Relaxed structures: P4/mbm RbAlF4(001) on P2/c InTaO4(110)

3 cells of RbAlF4(001) on 2 of InTaO4(110), with [100] along [001]; the film is strained by +1.9% and −1.2% in the plane and −0.1% along its normal. The learned potential PET-MAD placed the film on the substrate, for up to three pairs of terminations. DFT then relaxed up to 6 Å on each side of the interface, with the rest of the substrate held and the rest of the film rigid, and the same atoms of each slab alone.

The interface (18 Al, 72 F, 20 In, 80 O, 18 Rb and 20 Ta atoms), relaxed in r2SCAN+rVV10:
228
Lattice="5.1621 0 0 -0.2243 15.0749 0 0 0 51.2" pbc="T T F"
O 1.35 1.103 6.783
O 1.809 4.595 6.841
O 1.238 8.64 6.783
O 1.697 12.132 6.841
In 1.598 6.629 7.422
In 1.486 14.167 7.422
Ta 1.328 2.865 7.505
Ta 1.216 10.402 7.505
O 4.77 3.23 7.925
O 4.658 10.768 7.925
O 3.45 7.229 8.053
O 3.338 14.767 8.053
O 2.208 2.599 9.131
O 2.095 10.137 9.131
O 0.575 6.267 9.229
O 0.463 13.804 9.229
Ta 4.053 7.185 9.789
Ta 3.941 14.723 9.789
In 4.051 3.436 9.852
In 3.939 10.973 9.852
O 4.887 1.384 10.035
O 4.775 8.922 10.035
O 3.115 5.309 10.061
O 3.003 12.846 10.061
O 2.501 0.034 10.834
O 2.389 7.572 10.834
O 0.684 3.963 10.902
O 0.572 11.5 10.902
In 1.487 1.865 11.114
Ta 1.463 5.675 11.095
In 1.375 9.403 11.114
Ta 1.351 13.212 11.095
O 4.991 6.632 11.633
O 4.879 14.17 11.633
O 3.254 2.865 11.798
O 3.142 10.402 11.798
O 2.209 5.548 12.826
O 2.097 13.085 12.826
O 0.518 1.784 12.984
O 0.406 9.321 12.984
Ta 4.04 2.767 13.516
In 3.984 6.556 13.499
Ta 3.928 10.304 13.516
In 3.872 14.093 13.499
O 3.099 0.878 13.741
O 4.79 4.492 13.708
O 2.987 8.416 13.741
O 4.678 12.03 13.708
O 2.4 3.117 14.578
O 0.596 7.04 14.61
O 2.287 10.655 14.578
O 0.484 14.578 14.61
Ta 1.459 1.229 14.802
In 1.403 4.977 14.819
Ta 1.347 8.766 14.802
In 1.29 12.515 14.819
O 4.981 2.212 15.335
O 4.868 9.749 15.335
O 3.177 5.985 15.493
O 3.065 13.523 15.493
O 2.209 1.113 16.535
O 2.097 8.65 16.535
O 0.406 4.886 16.693
O 0.294 12.424 16.693
In 3.984 2.121 17.209
Ta 3.928 5.87 17.226
In 3.871 9.658 17.209
Ta 3.816 13.407 17.226
O 4.79 0.058 17.418
O 4.678 7.595 17.418
O 2.987 3.981 17.45
O 2.875 11.519 17.45
O 0.596 2.606 18.32
O 2.287 6.22 18.287
O 0.484 10.143 18.32
O 2.175 13.757 18.287
In 1.403 0.543 18.529
Ta 1.347 4.332 18.512
In 1.291 8.08 18.529
Ta 1.234 11.869 18.512
O 4.868 5.315 19.044
O 4.756 12.852 19.044
O 3.177 1.551 19.202
O 3.065 9.088 19.202
O 2.13 4.234 20.227
O 2.01 11.77 20.234
O 0.385 0.451 20.41
O 0.272 7.998 20.408
Ta 3.916 1.42 20.941
In 3.898 5.246 20.907
Ta 3.801 8.964 20.941
In 3.781 12.776 20.92
O 4.7 3.131 21.114
O 4.578 10.679 21.127
O 2.87 7.075 21.2
O 2.756 14.603 21.214
O 2.26 1.788 21.971
O 0.497 5.718 22.014
O 2.149 9.332 21.977
O 0.378 13.254 22.027
In 1.33 3.663 22.166
In 1.205 11.205 22.187
Ta 1.213 7.459 22.258
Ta 1.097 14.996 22.27
O 4.796 0.837 22.81
O 4.693 8.383 22.81
O 3.178 4.521 22.861
O 3.039 12.063 22.909
O 1.822 7.427 24
O 1.676 14.997 24.024
O 0.627 3.852 24.114
O 0.459 11.389 24.126
Ta 4.056 4.257 24.477
Ta 3.899 11.789 24.537
In 3.781 0.466 24.665
In 3.672 8.068 24.664
O 3.514 2.529 25.055
O 4.049 6.033 25.136
O 3.334 10.068 25.119
O 3.916 13.565 25.206
Rb 1.237 1.821 26.657
Rb 1.239 6.785 26.753
Rb 1.254 11.875 26.884
F 1.233 4.291 27.399
F 3.862 1.445 27.544
F 3.817 11.795 27.496
F 3.813 7.222 27.557
F 1.093 9.274 27.625
F 1.23 14.458 27.608
F 4.945 3.23 29.111
F 2.728 5.399 29.075
F 2.377 2.821 29.15
Al 1.261 4.305 29.166
F 0.134 5.793 29.158
F 4.811 13.324 29.246
Al 3.896 1.755 29.286
Al 3.793 6.874 29.289
F 2.705 10.369 29.266
Al 3.767 11.842 29.284
F 2.236 12.867 29.292
Al 1.141 14.363 29.349
F 0.296 0.779 29.419
F 2.237 7.845 29.432
Al 1.191 9.342 29.367
F 0.141 10.846 29.357
F 2.858 0.301 29.549
F 4.852 8.323 29.562
F 1.274 4.315 30.92
F 3.907 1.952 31.041
F 3.776 6.66 31.04
F 3.745 11.861 31.047
F 1.27 9.42 31.126
F 1.072 14.263 31.106
Rb 1.312 1.798 32.416
Rb 3.856 4.31 32.415
Rb 1.237 6.823 32.416
Rb 3.781 9.335 32.415
Rb 1.162 11.848 32.416
Rb 3.706 14.36 32.415
F 3.892 1.798 33.769
F 1.276 4.311 33.769
F 3.817 6.823 33.769
F 1.201 9.335 33.769
F 3.742 11.848 33.769
F 1.126 14.36 33.769
F 2.874 0.288 35.531
F 0.283 0.793 35.53
Al 3.893 1.798 35.53
F 2.34 2.801 35.53
F 4.913 3.308 35.529
Al 1.275 4.31 35.53
F 2.799 5.313 35.531
F 0.208 5.819 35.53
Al 3.818 6.823 35.53
F 2.265 7.826 35.53
F 4.838 8.333 35.529
Al 1.2 9.335 35.53
F 2.724 10.338 35.531
F 0.134 10.843 35.53
Al 3.744 11.848 35.53
F 2.191 12.851 35.53
F 4.763 13.358 35.529
Al 1.125 14.36 35.53
F 3.893 1.799 37.291
F 1.275 4.31 37.291
F 3.818 6.824 37.291
F 1.2 9.335 37.291
F 3.744 11.849 37.291
F 1.125 14.36 37.291
Rb 1.312 1.798 38.644
Rb 3.856 4.31 38.644
Rb 1.237 6.823 38.644
Rb 3.781 9.335 38.644
Rb 1.162 11.848 38.644
Rb 3.706 14.36 38.644
F 3.895 1.791 40.023
F 1.26 4.319 40.031
F 3.82 6.815 40.023
F 1.185 9.344 40.031
F 3.745 11.841 40.023
F 1.111 14.369 40.031
F 2.86 0.292 41.789
F 0.25 0.763 41.8
Al 3.883 1.795 41.782
F 2.352 2.821 41.765
F 4.91 3.294 41.789
Al 1.267 4.306 41.793
F 2.785 5.317 41.789
F 0.175 5.788 41.8
Al 3.808 6.82 41.782
F 2.277 7.846 41.765
F 4.836 8.319 41.789
Al 1.192 9.331 41.793
F 2.71 10.342 41.789
F 0.101 10.813 41.8
Al 3.734 11.845 41.782
F 2.203 12.871 41.765
F 4.761 13.344 41.789
Al 1.117 14.356 41.793
F 3.869 1.803 43.549
F 3.794 6.828 43.549
F 3.72 11.853 43.549
F 1.274 4.295 43.559
F 1.2 9.32 43.559
F 1.125 14.345 43.559
Rb 3.857 4.315 44.341
Rb 3.782 9.34 44.341
Rb 3.707 14.365 44.341

The strained slab of P4/mbm RbAlF4(001) alone (18 Al, 72 F and 18 Rb atoms), relaxed in r2SCAN+rVV10:
108
Lattice="5.1621 0 0 -0.2243 15.0749 0 0 0 30.72" pbc="T T F"
Rb 1.307 1.802 6.555
Rb 1.232 6.827 6.554
Rb 1.157 11.851 6.554
F 3.888 1.806 7.349
F 3.813 6.832 7.349
F 3.738 11.857 7.349
F 1.264 4.314 7.36
F 1.189 9.339 7.36
F 1.115 14.364 7.36
F 2.845 0.317 9.124
F 0.275 0.793 9.12
Al 3.886 1.804 9.111
F 2.334 2.814 9.12
F 4.926 3.292 9.134
Al 1.267 4.316 9.122
F 2.769 5.342 9.125
F 0.201 5.819 9.12
Al 3.811 6.829 9.111
F 2.26 7.838 9.12
F 4.852 8.317 9.134
Al 1.193 9.341 9.122
F 2.696 10.367 9.125
F 0.126 10.843 9.12
Al 3.737 11.854 9.111
F 2.185 12.864 9.12
F 4.777 13.342 9.133
Al 1.118 14.366 9.122
F 3.885 1.802 10.876
F 1.271 4.319 10.883
F 3.81 6.827 10.875
F 1.196 9.344 10.883
F 3.735 11.852 10.876
F 1.121 14.369 10.883
Rb 1.31 1.805 12.246
Rb 3.853 4.317 12.245
Rb 1.235 6.83 12.246
Rb 3.779 9.342 12.245
Rb 1.16 11.855 12.246
Rb 3.704 14.367 12.245
F 3.89 1.805 13.599
F 1.274 4.317 13.599
F 3.815 6.83 13.599
F 1.199 9.342 13.599
F 3.74 11.855 13.599
F 1.124 14.367 13.599
F 2.872 0.295 15.361
F 0.281 0.8 15.36
Al 3.891 1.805 15.36
F 2.338 2.808 15.36
F 4.911 3.315 15.359
Al 1.273 4.317 15.36
F 2.797 5.32 15.361
F 0.206 5.825 15.36
Al 3.816 6.83 15.36
F 2.263 7.833 15.36
F 4.836 8.34 15.359
Al 1.198 9.342 15.36
F 2.722 10.344 15.361
F 0.131 10.85 15.36
Al 3.741 11.855 15.36
F 2.188 12.858 15.36
F 4.761 13.365 15.359
Al 1.123 14.367 15.36
F 3.891 1.806 17.121
F 1.272 4.317 17.121
F 3.816 6.831 17.121
F 1.198 9.342 17.121
F 3.741 11.856 17.121
F 1.123 14.367 17.121
Rb 1.31 1.805 18.475
Rb 3.853 4.317 18.474
Rb 1.235 6.83 18.475
Rb 3.779 9.342 18.474
Rb 1.16 11.855 18.475
Rb 3.704 14.367 18.474
F 3.893 1.797 19.852
F 1.258 4.326 19.861
F 3.818 6.822 19.852
F 1.183 9.351 19.861
F 3.743 11.847 19.852
F 1.109 14.376 19.861
F 2.858 0.299 21.619
F 0.248 0.77 21.63
Al 3.881 1.802 21.612
F 2.35 2.828 21.595
F 4.908 3.301 21.619
Al 1.265 4.313 21.623
F 2.783 5.324 21.619
F 0.173 5.795 21.63
Al 3.806 6.827 21.612
F 2.275 7.853 21.595
F 4.833 8.326 21.619
Al 1.19 9.338 21.623
F 2.708 10.349 21.619
F 0.098 10.82 21.63
Al 3.731 11.852 21.612
F 2.201 12.878 21.595
F 4.759 13.351 21.619
Al 1.115 14.363 21.623
F 3.867 1.81 23.379
F 1.272 4.302 23.389
F 3.792 6.835 23.379
F 1.197 9.327 23.389
F 3.717 11.86 23.379
F 1.123 14.351 23.389
Rb 3.855 4.322 24.171
Rb 3.78 9.347 24.171
Rb 3.705 14.372 24.171
